Relaxed crystal structures

Fe9V3O16 (P2/m), relaxed in r2SCAN+U:
{"group": "P2/m", "cell": {"a": 5.956, "b": 5.927, "c": 8.533, "beta": 90.1}, "sites": [["Fe", "1a", 0, 0, 0], ["V", "1d", 0.5, 0, 0], ["V", "1h", 0.5, 0.5, 0.5], ["V", "1f", 0, 0.5, 0.5], ["Fe", "4o", 0.2497, 0.2505, 0.7512], ["Fe", "2m", 0.2498, 0, 0.368], ["Fe", "2n", 0.7477, 0.5, 0.8685], ["O", "2m", 0.9892, 0, 0.2415], ["O", "2m", 0.5006, 0, 0.2346], ["O", "2n", 0.4871, 0.5, 0.7419], ["O", "2n", -0.0029, 0.5, 0.7319], ["O", "4o", 0.2467, 0.2355, 0.0021], ["O", "4o", 0.7454, 0.7326, 0.5019]]}

AlVMo2O6 (R3), relaxed in r2SCAN+U:
{"group": "R3", "cell": {"a": 5.054, "c": 14.402}, "sites": [["Al", "3a", 0, 0, 0.004], ["Mo", "3a", 0, 0, 0.2], ["Mo", "3a", 0, 0, 0.5066], ["V", "3a", 0, 0, 0.7012], ["O", "9b", 0.027, 0.699, 0.6087], ["O", "9b", 0.9975, 0.2975, 0.0956]]}

Al2V3Mo7O18 (P1), relaxed in r2SCAN+U:
{"group": "P1", "cell": {"a": 8.906, "b": 8.866, "c": 5.627, "alpha": 105.49, "beta": 58.45, "gamma": 120.01}, "sites": [["Mo", "1a", 0.995, 0, 0.015], ["Al", "1a", 0.337, 0.6717, -0.0019], ["Al", "1a", 0.666, 0.3326, 0.0072], ["Mo", "1a", 0.7958, 0.0001, 0.5944], ["Mo", "1a", 0.14, 0.6663, 0.5913], ["Mo", "1a", 0.4726, 0.338, 0.5917], ["Mo", "1a", 0.4984, 0.0027, 0.5119], ["Mo", "1a", 0.8223, 0.6578, 0.5125], ["Mo", "1a", 0.1659, 0.3434, 0.5141], ["V", "1a", 0.3017, 0.0032, 0.105], ["V", "1a", 0.63, 0.6589, 0.087], ["V", "1a", 0.9704, 0.3429, 0.0937], ["O", "1a", 0.9967, 0.2158, 0.3002], ["O", "1a", 0.6877, 0.8824, 0.2908], ["O", "1a", 0.0076, 0.8978, 0.3065], ["O", "1a", 0.9618, 0.1373, 0.8088], ["O", "1a", 0.9293, 0.7615, 0.8103], ["O", "1a", 0.298, 0.1037, 0.8151], ["O", "1a", 0.339, 0.8656, 0.2815], ["O", "1a", 0.0445, 0.5682, 0.2777], ["O", "1a", 0.3474, 0.5737, 0.268], ["O", "1a", 0.3025, 0.7957, 0.822], ["O", "1a", 0.275, 0.4582, 0.8148], ["O", "1a", 0.6098, 0.7591, 0.809], ["O", "1a", 0.6697, 0.5278, 0.2746], ["O", "1a", 0.3702, 0.2338, 0.2866], ["O", "1a", 0.6711, 0.2362, 0.2798], ["O", "1a", 0.6338, 0.4527, 0.8219], ["O", "1a", 0.6021, 0.1179, 0.8221], ["O", "1a", 0.9423, 0.4279, 0.8235]]}

Al2V3Mo7O18 (P1), relaxed in r2SCAN:
{"group": "P1", "cell": {"a": 8.303, "b": 8.42, "c": 5.725, "alpha": 103.3, "beta": 61.67, "gamma": 119.09}, "sites": [["Mo", "1a", 0.995, 0, 0.015], ["Al", "1a", 0.3375, 0.6714, -0.014], ["Al", "1a", 0.6704, 0.3282, -0.0127], ["Mo", "1a", 0.7932, -0.0041, 0.5531], ["Mo", "1a", 0.1517, 0.6582, 0.5393], ["Mo", "1a", 0.4936, 0.34, 0.5383], ["Mo", "1a", 0.4955, 0.0026, 0.5024], ["Mo", "1a", 0.8295, 0.6448, 0.5001], ["Mo", "1a", 0.1842, 0.353, 0.5034], ["V", "1a", 0.2918, 0.0002, 0.0583], ["V", "1a", 0.6639, 0.6736, 0.0397], ["V", "1a", 0.989, 0.3193, 0.0399], ["O", "1a", 1.0156, 0.2189, 0.2875], ["O", "1a", 0.6798, 0.881, 0.2709], ["O", "1a", -0.0017, 0.8844, 0.2968], ["O", "1a", 0.9692, 0.1205, 0.7654], ["O", "1a", 0.9591, 0.7745, 0.7758], ["O", "1a", 0.2933, 0.1109, 0.772], ["O", "1a", 0.3424, 0.8677, 0.2502], ["O", "1a", 0.0474, 0.5541, 0.2397], ["O", "1a", 0.3656, 0.572, 0.2448], ["O", "1a", 0.2982, 0.7865, 0.7924], ["O", "1a", 0.2921, 0.4532, 0.8008], ["O", "1a", 0.6201, 0.7645, 0.7842], ["O", "1a", 0.6927, 0.5383, 0.24], ["O", "1a", 0.3805, 0.2351, 0.2506], ["O", "1a", 0.6925, 0.2298, 0.2433], ["O", "1a", 0.6372, 0.4469, 0.7971], ["O", "1a", 0.6048, 0.1148, 0.8024], ["O", "1a", 0.9541, 0.428, 0.791]]}

Al2V3Mo7O18 (P1), relaxed in HSE06:
{"group": "P1", "cell": {"a": 8.542, "b": 8.621, "c": 5.68, "alpha": 104.41, "beta": 60.14, "gamma": 120.26}, "sites": [["Mo", "1a", 0.995, 0, 0.015], ["Al", "1a", 0.3469, 0.6768, -0.0156], ["Al", "1a", 0.6746, 0.3353, -0.0146], ["Mo", "1a", 0.8104, 0.0063, 0.5594], ["Mo", "1a", 0.1571, 0.6672, 0.5518], ["Mo", "1a", 0.4911, 0.3458, 0.5521], ["Mo", "1a", 0.4997, 0.006, 0.505], ["Mo", "1a", 0.8277, 0.652, 0.5014], ["Mo", "1a", 0.1785, 0.3534, 0.5008], ["V", "1a", 0.3084, 0.0059, 0.0714], ["V", "1a", 0.6555, 0.6718, 0.057], ["V", "1a", 0.9859, 0.3421, 0.0585], ["O", "1a", 1.0101, 0.2235, 0.2821], ["O", "1a", 0.6835, 0.8852, 0.2835], ["O", "1a", 0.013, 0.8934, 0.2922], ["O", "1a", 0.9743, 0.1342, 0.7842], ["O", "1a", 0.9538, 0.7722, 0.7815], ["O", "1a", 0.3009, 0.114, 0.7883], ["O", "1a", 0.3517, 0.8726, 0.2552], ["O", "1a", 0.0512, 0.5673, 0.2547], ["O", "1a", 0.3614, 0.5759, 0.2453], ["O", "1a", 0.3066, 0.7968, 0.8047], ["O", "1a", 0.2906, 0.4622, 0.795], ["O", "1a", 0.6275, 0.7674, 0.791], ["O", "1a", 0.6903, 0.5401, 0.2429], ["O", "1a", 0.3787, 0.2374, 0.258], ["O", "1a", 0.6853, 0.2386, 0.2552], ["O", "1a", 0.6387, 0.4521, 0.7993], ["O", "1a", 0.6133, 0.1213, 0.8001], ["O", "1a", 0.9563, 0.4361, 0.7964]]}

Fe3VO6 (C2/c), relaxed in r2SCAN+U:
{"group": "C2/c", "cell": {"a": 8.46, "b": 8.361, "c": 13.179, "beta": 109.97}, "sites": [["Fe", "4c", 0.25, 0.25, 0], ["Fe", "8f", 0.321, -0.0111, 0.1592], ["V", "8f", 0.5776, 0.7368, 0.1587], ["Fe", "4e", 0, 0.8726, 0.25], ["Fe", "8f", 0.6614, 0.1141, 0.0849], ["O", "8f", 0.0996, 0.0062, 0.1759], ["O", "8f", 0.827, 0.7357, 0.1624], ["O", "8f", 0.576, 0.9818, 0.1742], ["O", "8f", 0.84, 0.2509, 0.172], ["O", "8f", 0.7399, 0.9906, 0.9967], ["O", "8f", 0.986, 0.7397, 0.9946]]}

Fe3VO6 (C2/m), relaxed in r2SCAN+U:
{"group": "C2/m", "cell": {"a": 10.204, "b": 5.928, "c": 14.492, "beta": 88.66}, "sites": [["Fe", "2a", 0, 0, 0], ["Fe", "2d", 0, 0.5, 0.5], ["Fe", "8j", 0.0797, 0.2503, 0.162], ["V", "4i", 0.3196, 0, 0.6754], ["V", "4f", 0.25, 0.25, 0.5], ["Fe", "4i", 0.0099, 0, 0.37], ["Fe", "4i", 0.3412, 0, 0.0385], ["Fe", "4i", 0.3328, 0, 0.2892], ["O", "4i", 0.0161, 0, 0.2447], ["O", "4i", 0.6569, 0, 0.0902], ["O", "4i", 0.3249, 0, 0.4236], ["O", "4i", 0.828, 0, 0.4167], ["O", "8j", 0.0947, 0.2648, 0.4183], ["O", "4i", 0.1613, 0, 0.0845], ["O", "8j", 0.9295, 0.2475, 0.0822], ["O", "4i", 0.5123, 0, 0.2513], ["O", "8j", 0.7372, 0.2417, 0.2576]]}

Al2V3Mo7O18 (P3), relaxed in r2SCAN+U:
{"group": "P3", "cell": {"a": 5.098, "c": 14.558}, "sites": [["Mo", "1a", 0, 0, 0.004], ["V", "1c", "2/3", "1/3", 0.0281], ["Mo", "1a", 0, 0, 0.1988], ["Mo", "1b", "1/3", "2/3", 0.1759], ["Al", "1c", "2/3", "1/3", 0.3343], ["V", "1b", "1/3", "2/3", 0.3666], ["Mo", "1c", "2/3", "1/3", 0.5281], ["Mo", "1a", 0, 0, 0.5004], ["Al", "1b", "1/3", "2/3", 0.6617], ["V", "1a", 0, 0, 0.6925], ["Mo", "1b", "1/3", "2/3", 0.8552], ["Mo", "1c", "2/3", "1/3", 0.8288], ["O", "3d", 0.9892, 0.314, 0.1], ["O", "3d", 0.6628, 0.0303, 0.9322], ["O", "3d", 0.6631, 0.629, 0.4249], ["O", "3d", 0.3555, 0.3614, 0.2745], ["O", "3d", 0.3275, 0.9626, 0.7523], ["O", "3d", 0.0279, 0.6999, 0.6007]]}

Al2V3Mo7O18 (P1), relaxed in r2SCAN+U:
{"group": "P1", "cell": {"a": 8.895, "b": 9.001, "c": 5.563, "alpha": 105.29, "beta": 58, "gamma": 119.58}, "sites": [["Mo", "1a", 0.995, 0, 0.015], ["Mo", "1a", 0.3213, 0.6534, 0.0171], ["Al", "1a", 0.6717, 0.3389, 0.0048], ["Mo", "1a", 0.7957, -0.0001, 0.6004], ["Mo", "1a", 0.1213, 0.6529, 0.6021], ["V", "1a", 0.464, 0.3374, 0.598], ["Mo", "1a", 0.5008, 0.0049, 0.5141], ["Mo", "1a", 0.8177, 0.6522, 0.5194], ["Al", "1a", 0.1666, 0.3244, 0.5008], ["Mo", "1a", 0.3004, 0.0072, 0.1003], ["V", "1a", 0.6176, 0.6506, 0.11], ["V", "1a", 0.9576, 0.3226, 0.097], ["O", "1a", 1.0134, 0.2131, 0.3148], ["O", "1a", 0.6838, 0.8779, 0.2972], ["O", "1a", -0.0072, 0.8887, 0.3138], ["O", "1a", 0.9743, 0.1399, 0.7897], ["O", "1a", 0.918, 0.7577, 0.8271], ["O", "1a", 0.3052, 0.1181, 0.7928], ["O", "1a", 0.3298, 0.8671, 0.3096], ["O", "1a", 0.0132, 0.5386, 0.2972], ["O", "1a", 0.3216, 0.5381, 0.3198], ["O", "1a", 0.2934, 0.7928, 0.8067], ["O", "1a", 0.2607, 0.4208, 0.7855], ["O", "1a", 0.6236, 0.763, 0.8118], ["O", "1a", 0.6598, 0.5175, 0.2915], ["O", "1a", 0.356, 0.2409, 0.3131], ["O", "1a", 0.6704, 0.238, 0.2862], ["O", "1a", 0.6242, 0.452, 0.83], ["O", "1a", 0.6087, 0.1278, 0.8247], ["O", "1a", 0.9457, 0.4179, 0.8101]]}
